Relaxed structures from a DFT study of a free-standing 0.67 nm thick (110) film of W (Im-3m); 3 atomic layers, with 7 H atoms/nm² adsorbed in an ordered layer on the top face

They can include metastable forms, forms that only their symmetry keeps from distorting, and reference structures, such as a clean host or a free molecule. Many lattices were held, and may come from another functional.

A film (1 H and 6 W atoms), relaxed in PBEsol:
7
Lattice="1.8318 2.5906 0 -3.6637 2.5906 0 0 0 19.5" pbc="T T F"
W -3.472 2.464 7.646
W -0.718 2.46 7.648
W -1.64 1.17 9.795
W -2.552 3.758 9.798
W -3.467 2.462 11.953
W -0.752 2.486 11.989
H -1.105 0.793 13.032

A film (1 H and 6 W atoms), relaxed in r2SCAN:
7
Lattice="1.8318 2.5906 0 -3.6637 2.5906 0 0 0 19.5" pbc="T T F"
W -3.633 2.58 7.446
W -0.881 2.577 7.455
W -1.799 1.283 9.626
W -2.712 3.872 9.621
W -3.595 2.553 11.839
W -0.885 2.58 11.801
H 0.414 1.662 12.882
